Relaxed structures: Pmn21 AgCd2GaS4(100) on F-43m ScPdSb(110)

2 cells of AgCd2GaS4(100) on 3 of ScPdSb(110), with [001] along [001]; the film is strained by −2.8% and −4.3% in the plane and +4.3% along its normal. The learned potential PET-MAD placed the film on the substrate, for up to three pairs of terminations. DFT then relaxed up to 6 Å on each side of the interface, with the rest of the substrate held and the rest of the film rigid, and the same atoms of each slab alone.

The interface (12 Ag, 24 Cd, 12 Ga, 30 Pd, 48 S, 30 Sb and 30 Sc atoms), relaxed in r2SCAN+rVV10:
186
Lattice="0 6.3279 0 -13.4235 0 0 0 0 60.48" pbc="T T F"
Sb -11.178 6.231 7.209
Sb -6.704 6.231 7.209
Sb -2.229 6.231 7.209
Pd -13.418 1.503 7.474
Pd -8.944 1.503 7.474
Pd -4.469 1.503 7.474
Sc -11.181 3.106 7.494
Sc -6.707 3.106 7.494
Sc -2.232 3.106 7.494
Sb -13.422 3.171 9.595
Sb -8.948 3.171 9.595
Sb -4.473 3.171 9.595
Pd -11.186 4.744 9.63
Pd -6.712 4.744 9.63
Pd -2.237 4.744 9.63
Sc -13.421 6.318 9.568
Sc -8.946 6.318 9.568
Sc -4.471 6.318 9.568
Sb -11.186 0 11.836
Sb -6.712 0 11.836
Sb -2.237 0 11.836
Pd -8.949 1.582 11.836
Pd -4.475 1.582 11.836
Pd 0 1.582 11.836
Sc -11.186 3.164 11.836
Sc -6.712 3.164 11.836
Sc -2.237 3.164 11.836
Sc -8.949 0 14.073
Sc -4.475 0 14.073
Sc 0 0 14.073
Sb -8.949 3.164 14.073
Sb -4.475 3.164 14.073
Sb 0 3.164 14.073
Pd -11.186 4.746 14.073
Pd -6.712 4.746 14.073
Pd -2.237 4.746 14.073
Sb -11.186 0 16.31
Sb -6.712 0 16.31
Sb -2.237 0 16.31
Pd -8.949 1.582 16.31
Pd -4.475 1.582 16.31
Pd 0 1.582 16.31
Sc -11.186 3.164 16.31
Sc -6.712 3.164 16.31
Sc -2.237 3.164 16.31
Sc -8.949 0 18.547
Sc -4.475 0 18.547
Sc 0 0 18.547
Sb -8.949 3.164 18.547
Sb -4.475 3.164 18.547
Sb 0 3.164 18.547
Pd -11.186 4.746 18.547
Pd -6.712 4.746 18.547
Pd -2.237 4.746 18.547
Sb -11.186 0 20.785
Sb -6.712 0 20.785
Sb -2.237 0 20.785
Pd -8.949 1.582 20.785
Pd -4.475 1.582 20.785
Pd 0 1.582 20.785
Sc -11.186 3.164 20.785
Sc -6.712 3.164 20.785
Sc -2.237 3.164 20.785
Sb -8.941 3.163 22.998
Sb -4.476 3.19 23.027
Sb -0.012 3.165 23.011
Pd -11.191 4.717 22.977
Pd -6.705 4.766 23.021
Pd -2.246 4.777 23.036
Sc -8.955 6.31 22.998
Sc 0 6.324 23.017
Sc -4.472 0.035 23.057
Pd -8.951 1.538 25.183
Pd -13.416 1.561 25.227
Sc -11.171 3.103 25.234
Sb -11.192 6.286 25.179
Sb -6.717 0.035 25.26
Sb -2.247 0.074 25.299
Pd -4.486 1.667 25.31
Sc -6.756 3.203 25.273
Sc -2.201 3.217 25.274
Pd -11.173 4.641 27.335
Sb -8.908 3.155 27.395
Sb -0.019 3.192 27.42
Sb -4.499 3.413 27.438
Pd -6.71 4.823 27.454
Pd -2.271 4.843 27.451
Sc -13.254 0.054 27.605
Sc -9.027 0.055 27.554
Sc -4.579 0.182 27.556
S -11.132 0.367 28.84
S -3.906 1.708 29.403
Cd -1.308 2.103 29.631
S -7.464 6.125 29.611
Cd -3.416 4.869 29.936
S -1.024 5.868 29.92
Cd -9 2.124 30.103
Cd -10.802 4.315 30.099
Ag -11.332 2.101 31.551
Ga -6.963 5.122 31.643
S -7.059 2.871 31.664
S -0.366 2.916 31.827
S -4.734 5.649 31.848
Ag -4.766 1.877 31.858
Ga -0.142 5.174 31.982
S -11.486 5.957 32.063
S -7.801 5.855 33.648
S -1.247 5.801 33.841
Cd -7.96 2.061 33.886
Cd -1.254 1.98 33.976
Cd -10.192 5.122 34.03
Cd -3.637 5.068 34.011
S -10.416 2.634 34.127
S -3.715 2.573 34.09
Ga -11.35 1.981 36.081
Ga -4.638 1.981 36.081
S -6.808 2.631 36.081
S -0.096 2.631 36.081
Ag -6.914 5.154 36.085
Ag -0.202 5.154 36.085
S -11.265 6.059 36.079
S -4.553 6.059 36.079
S -10.407 2.643 38.039
S -3.695 2.643 38.039
Cd -7.986 1.951 38.183
Cd -1.274 1.951 38.183
Cd -10.368 5.146 38.234
Cd -3.656 5.146 38.234
S -7.933 5.769 38.362
S -1.221 5.769 38.362
Ag -11.392 2.025 40.327
Ag -4.681 2.025 40.327
S -7.069 2.856 40.325
S -0.357 2.856 40.325
Ga -6.998 5.108 40.323
Ga -0.286 5.108 40.323
S -11.569 5.837 40.324
S -4.858 5.837 40.324
S -7.931 5.767 42.286
S -1.219 5.767 42.286
Cd -10.365 5.147 42.413
Cd -3.653 5.147 42.413
Cd -7.987 1.95 42.466
Cd -1.275 1.95 42.466
S -10.407 2.643 42.609
S -3.695 2.643 42.609
Ga -11.35 1.981 44.567
Ga -4.638 1.981 44.567
S -6.808 2.631 44.567
S -0.096 2.631 44.567
Ag -6.914 5.154 44.571
Ag -0.202 5.154 44.571
S -11.265 6.059 44.565
S -4.553 6.059 44.565
S -10.407 2.643 46.525
S -3.695 2.643 46.525
Cd -7.986 1.951 46.669
Cd -1.274 1.951 46.669
Cd -10.368 5.146 46.72
Cd -3.656 5.146 46.72
S -7.933 5.769 46.849
S -1.221 5.769 46.849
Ag -11.527 1.953 48.669
Ag -4.816 1.953 48.669
Ga -6.998 5.099 48.802
Ga -0.286 5.099 48.802
S -11.541 5.761 48.848
S -4.83 5.761 48.848
S -7.165 2.848 48.852
S -0.453 2.848 48.852
S -7.947 5.791 50.741
S -1.235 5.791 50.741
S -10.497 2.599 50.96
S -3.785 2.599 50.96
Cd -10.385 5.146 51.034
Cd -3.673 5.146 51.034
Cd -8.043 1.985 51.073
Cd -1.331 1.985 51.073
Ag -13.103 4.948 52.523
Ag -6.392 4.948 52.523
Ga -11.722 1.647 52.566
Ga -5.01 1.647 52.566
S -6.876 2.58 53.204
S -0.164 2.58 53.204
S -11.017 6.053 53.305
S -4.306 6.053 53.305

The strained slab of Pmn21 AgCd2GaS4(100) alone (12 Ag, 24 Cd, 12 Ga and 48 S atoms), relaxed in r2SCAN+rVV10:
96
Lattice="0 6.3279 0 -13.4235 0 0 0 0 38.4" pbc="T T F"
S -10.618 2.544 7.183
S -3.908 2.544 7.184
S -7.895 5.748 7.792
S -1.182 5.748 7.79
Cd -8.525 1.793 8.139
Cd -1.814 1.793 8.14
Cd -10.175 4.744 8.077
Cd -3.463 4.745 8.077
Ag -11.211 2.14 9.602
Ag -4.499 2.141 9.603
S -6.98 2.864 9.777
S -0.268 2.863 9.777
Ga -6.982 5.135 9.759
Ga -0.27 5.134 9.758
S -11.554 5.913 9.79
S -4.843 5.914 9.79
S -7.922 5.804 11.726
S -1.21 5.804 11.725
Cd -7.97 1.995 11.899
Cd -1.258 1.995 11.899
Cd -10.357 5.17 11.854
Cd -3.645 5.171 11.854
S -10.409 2.654 12.011
S -3.697 2.654 12.011
Ga -11.337 2.011 13.993
Ga -4.625 2.011 13.993
S -6.794 2.661 13.993
S -0.083 2.661 13.993
Ag -6.901 5.184 13.998
Ag -0.189 5.184 13.998
S -11.252 6.089 13.992
S -4.54 6.089 13.992
S -10.394 2.674 15.95
S -3.682 2.674 15.95
Cd -7.973 1.982 16.095
Cd -1.261 1.982 16.095
Cd -10.355 5.176 16.146
Cd -3.643 5.176 16.146
S -7.919 5.799 16.274
S -1.208 5.799 16.274
Ag -11.379 2.055 18.239
Ag -4.667 2.055 18.239
S -7.056 2.886 18.237
S -0.344 2.886 18.237
Ga -6.984 5.139 18.235
Ga -0.273 5.139 18.235
S -11.556 5.868 18.236
S -4.844 5.868 18.236
S -7.917 5.798 20.198
S -1.206 5.798 20.198
Cd -10.351 5.177 20.325
Cd -3.64 5.177 20.325
Cd -7.974 1.981 20.378
Cd -1.262 1.981 20.378
S -10.394 2.673 20.521
S -3.682 2.673 20.521
Ga -11.337 2.011 22.479
Ga -4.625 2.011 22.479
S -6.794 2.661 22.479
S -0.083 2.661 22.479
Ag -6.901 5.184 22.484
Ag -0.189 5.184 22.484
S -11.252 6.089 22.477
S -4.54 6.089 22.477
S -10.394 2.674 24.437
S -3.682 2.674 24.437
Cd -7.973 1.982 24.581
Cd -1.261 1.982 24.581
Cd -10.355 5.176 24.632
Cd -3.643 5.176 24.632
S -7.919 5.799 24.761
S -1.208 5.799 24.761
Ag -11.514 1.983 26.582
Ag -4.802 1.983 26.582
Ga -6.985 5.13 26.714
Ga -0.273 5.13 26.714
S -7.152 2.878 26.764
S -0.44 2.878 26.764
S -11.528 5.791 26.76
S -4.816 5.791 26.76
S -7.934 5.821 28.653
S -1.222 5.821 28.653
S -10.484 2.629 28.872
S -3.772 2.629 28.872
Cd -10.372 5.176 28.946
Cd -3.66 5.176 28.946
Cd -8.03 2.016 28.985
Cd -1.318 2.016 28.985
Ag -13.09 4.979 30.435
Ag -6.378 4.979 30.435
Ga -11.709 1.677 30.478
Ga -4.997 1.677 30.478
S -6.863 2.611 31.116
S -0.151 2.611 31.116
S -11.004 6.083 31.217
S -4.293 6.083 31.217

The interface (12 Ag, 24 Cd, 12 Ga, 30 Pd, 48 S, 30 Sb and 30 Sc atoms), relaxed in r2SCAN+rVV10:
186
Lattice="0 6.3279 0 -13.4235 0 0 0 0 60.48" pbc="T T F"
Sb -11.178 6.231 7.12
Sb -6.704 6.231 7.12
Sb -2.229 6.231 7.12
Pd -13.418 1.503 7.386
Pd -8.944 1.503 7.386
Pd -4.469 1.503 7.386
Sc -11.181 3.106 7.405
Sc -6.707 3.106 7.405
Sc -2.232 3.106 7.405
Sb -13.422 3.171 9.506
Sb -8.948 3.171 9.506
Sb -4.473 3.171 9.506
Pd -11.186 4.744 9.542
Pd -6.712 4.744 9.542
Pd -2.237 4.744 9.542
Sc -13.421 6.318 9.479
Sc -8.946 6.318 9.479
Sc -4.471 6.318 9.479
Sb -11.186 0 11.747
Sb -6.712 0 11.747
Sb -2.237 0 11.747
Pd -8.949 1.582 11.747
Pd -4.475 1.582 11.747
Pd 0 1.582 11.747
Sc -11.186 3.164 11.747
Sc -6.712 3.164 11.747
Sc -2.237 3.164 11.747
Sc -8.949 0 13.984
Sc -4.475 0 13.984
Sc 0 0 13.984
Sb -8.949 3.164 13.984
Sb -4.475 3.164 13.984
Sb 0 3.164 13.984
Pd -11.186 4.746 13.984
Pd -6.712 4.746 13.984
Pd -2.237 4.746 13.984
Sb -11.186 0 16.222
Sb -6.712 0 16.222
Sb -2.237 0 16.222
Pd -8.949 1.582 16.222
Pd -4.475 1.582 16.222
Pd 0 1.582 16.222
Sc -11.186 3.164 16.222
Sc -6.712 3.164 16.222
Sc -2.237 3.164 16.222
Sc -8.949 0 18.459
Sc -4.475 0 18.459
Sc 0 0 18.459
Sb -8.949 3.164 18.459
Sb -4.475 3.164 18.459
Sb 0 3.164 18.459
Pd -11.186 4.746 18.459
Pd -6.712 4.746 18.459
Pd -2.237 4.746 18.459
Sb -11.186 0 20.696
Sb -6.712 0 20.696
Sb -2.237 0 20.696
Pd -8.949 1.582 20.696
Pd -4.475 1.582 20.696
Pd 0 1.582 20.696
Sc -11.186 3.164 20.696
Sc -6.712 3.164 20.696
Sc -2.237 3.164 20.696
Sb -13.421 3.146 22.933
Sb -4.473 3.145 22.948
Sb -8.951 3.158 22.914
Pd -11.191 4.738 22.91
Pd -6.705 4.738 22.904
Pd -2.237 4.734 22.924
Sc -13.422 6.31 22.942
Sc -8.95 6.313 22.934
Sc -4.476 6.323 22.953
Sb -6.704 0.033 25.131
Pd -8.957 1.551 25.137
Sc -11.155 3.127 25.14
Sc -6.75 3.152 25.137
Pd -0.004 1.545 25.177
Pd -4.453 1.567 25.236
Sc -2.231 3.082 25.152
Sb -11.19 6.324 25.16
Sb -2.231 6.278 25.181
Sb -13.363 3.326 27.214
Sb -8.917 3.218 27.311
Sb -4.563 3.297 27.307
Pd -2.25 4.61 27.295
Pd -11.206 4.789 27.317
Pd -6.661 4.837 27.257
Sc -8.976 0.005 27.529
Sc -4.358 0.1 27.641
Sc -13.389 0.168 27.667
Ag -2.042 2.508 29.031
S -2.115 6.292 29.087
S -5.167 1.804 29.344
S -12.093 1.542 29.482
Ga -6.61 5.746 29.465
Ga -11.341 5.607 29.617
Ag -9.405 2.128 29.702
S -8.967 5.887 30.087
S -5.511 5.471 31.503
Cd -1.457 5.959 31.527
Cd -5.691 2.964 31.577
S -12.468 5.101 31.571
Cd -12.686 2.599 31.685
S -1.763 2.188 31.796
S -8.18 2.381 31.979
Cd -7.75 6.245 32.396
S -11.41 2.181 33.844
S -4.722 2.254 33.813
Ga -2.532 2.879 33.816
S -2.355 5.141 33.757
Ag -11.74 6.002 33.765
Ga -9.268 2.934 33.874
S -9.324 5.188 33.945
Ag -4.678 6.07 33.992
S -8.325 2.211 35.803
S -1.613 2.211 35.803
Cd -12.616 2.903 35.948
Cd -5.904 2.903 35.948
Cd -8.286 6.036 35.999
Cd -1.574 6.036 35.999
S -12.562 5.413 36.127
S -5.851 5.413 36.127
S -11.699 1.998 38.09
S -4.987 1.998 38.09
Ag -9.31 2.829 38.092
Ag -2.599 2.829 38.092
S -9.487 5.345 38.089
S -2.776 5.345 38.089
Ga -11.627 6.073 38.088
Ga -4.916 6.073 38.088
S -12.56 5.415 40.051
S -5.849 5.415 40.051
Cd -12.617 2.904 40.231
Cd -5.905 2.904 40.231
Cd -8.283 6.035 40.178
Cd -1.571 6.035 40.178
S -8.325 2.211 40.374
S -1.613 2.211 40.374
S -11.438 2.223 42.331
S -4.726 2.223 42.331
Ga -9.268 2.873 42.332
Ga -2.557 2.873 42.332
S -9.183 5.123 42.33
S -2.471 5.123 42.33
Ag -11.544 6.028 42.336
Ag -4.832 6.028 42.336
S -8.325 2.211 44.289
S -1.613 2.211 44.289
Cd -12.616 2.903 44.434
Cd -5.904 2.903 44.434
Cd -8.286 6.036 44.485
Cd -1.574 6.036 44.485
S -12.562 5.413 44.613
S -5.851 5.413 44.613
S -11.699 1.998 46.576
S -4.987 1.998 46.576
Ag -9.31 2.829 46.578
Ag -2.599 2.829 46.578
S -9.487 5.345 46.575
S -2.776 5.345 46.575
Ga -11.627 6.073 46.574
Ga -4.916 6.073 46.574
S -12.563 5.423 48.553
S -5.851 5.423 48.553
Cd -8.296 6.056 48.645
Cd -1.585 6.056 48.645
Cd -12.594 2.907 48.716
Cd -5.882 2.907 48.716
S -8.312 2.247 48.853
S -1.6 2.247 48.853
S -11.406 2.15 50.779
S -4.694 2.15 50.779
Ga -9.267 2.928 50.811
Ga -2.555 2.928 50.811
S -9.273 5.197 50.777
S -2.561 5.197 50.777
Ag -11.755 5.926 50.965
Ag -5.043 5.926 50.965
Cd -7.731 6.267 52.414
Cd -1.02 6.267 52.414
Cd -12.788 3.312 52.496
Cd -6.076 3.312 52.496
S -8.359 2.313 52.779
S -1.647 2.313 52.779
S -12.352 5.517 53.38
S -5.64 5.517 53.38

The strained slab of Pmn21 AgCd2GaS4(100) alone (12 Ag, 24 Cd, 12 Ga and 48 S atoms), relaxed in r2SCAN+rVV10:
96
Lattice="0 6.3279 0 -13.4235 0 0 0 0 38.4" pbc="T T F"
S -11.957 1.883 7.191
S -5.244 1.886 7.191
S -9.388 5.356 7.279
S -2.678 5.358 7.277
Ga -11.255 6.283 7.918
Ga -4.544 6.287 7.916
Ag -9.867 2.992 7.965
Ag -3.153 2.995 7.965
Cd -8.218 5.949 9.412
Cd -1.509 5.946 9.411
Cd -12.59 2.786 9.46
Cd -5.878 2.789 9.461
S -12.478 5.335 9.526
S -5.764 5.337 9.527
S -8.319 2.141 9.749
S -1.608 2.139 9.748
S -9.089 5.079 11.636
S -2.376 5.078 11.635
S -11.44 2.187 11.652
S -4.727 2.187 11.653
Ga -9.268 2.83 11.688
Ga -2.556 2.83 11.687
Ag -11.427 5.997 11.8
Ag -4.714 5.995 11.8
S -8.323 2.143 13.632
S -1.611 2.143 13.632
Cd -12.614 2.836 13.777
Cd -5.902 2.836 13.777
Cd -8.284 5.968 13.827
Cd -1.572 5.968 13.827
S -12.561 5.346 13.956
S -5.849 5.346 13.956
S -11.697 1.931 15.918
S -4.985 1.931 15.918
Ag -9.309 2.762 15.92
Ag -2.597 2.762 15.92
S -9.486 5.277 15.917
S -2.774 5.277 15.917
Ga -11.626 6.006 15.917
Ga -4.914 6.006 15.917
S -12.559 5.347 17.879
S -5.847 5.347 17.879
Cd -8.281 5.968 18.007
Cd -1.569 5.968 18.007
Cd -12.615 2.836 18.059
Cd -5.903 2.836 18.059
S -8.323 2.144 18.202
S -1.611 2.144 18.202
S -11.436 2.156 20.16
S -4.724 2.156 20.16
Ga -9.267 2.806 20.16
Ga -2.555 2.806 20.16
S -9.181 5.056 20.159
S -2.469 5.056 20.159
Ag -11.542 5.961 20.165
Ag -4.83 5.961 20.165
S -8.323 2.143 22.118
S -1.611 2.143 22.118
Cd -12.614 2.836 22.263
Cd -5.902 2.836 22.263
Cd -8.284 5.968 22.313
Cd -1.572 5.968 22.313
S -12.561 5.346 22.442
S -5.849 5.346 22.442
S -11.697 1.931 24.404
S -4.985 1.931 24.404
Ag -9.309 2.762 24.406
Ag -2.597 2.762 24.406
S -9.486 5.277 24.403
S -2.774 5.277 24.403
Ga -11.626 6.006 24.403
Ga -4.914 6.006 24.403
S -12.561 5.356 26.382
S -5.849 5.356 26.382
Cd -12.592 2.84 26.545
Cd -5.88 2.84 26.545
Cd -8.294 5.989 26.473
Cd -1.583 5.989 26.473
S -8.31 2.179 26.682
S -1.599 2.179 26.682
S -11.404 2.083 28.608
S -4.692 2.083 28.608
Ga -9.265 2.861 28.639
Ga -2.553 2.861 28.639
S -9.271 5.13 28.606
S -2.559 5.13 28.606
Ag -11.753 5.859 28.793
Ag -5.041 5.859 28.793
Cd -7.73 6.2 30.243
Cd -1.018 6.2 30.243
Cd -12.786 3.244 30.325
Cd -6.074 3.244 30.325
S -8.357 2.246 30.608
S -1.645 2.246 30.608
S -12.35 5.449 31.209
S -5.638 5.449 31.209
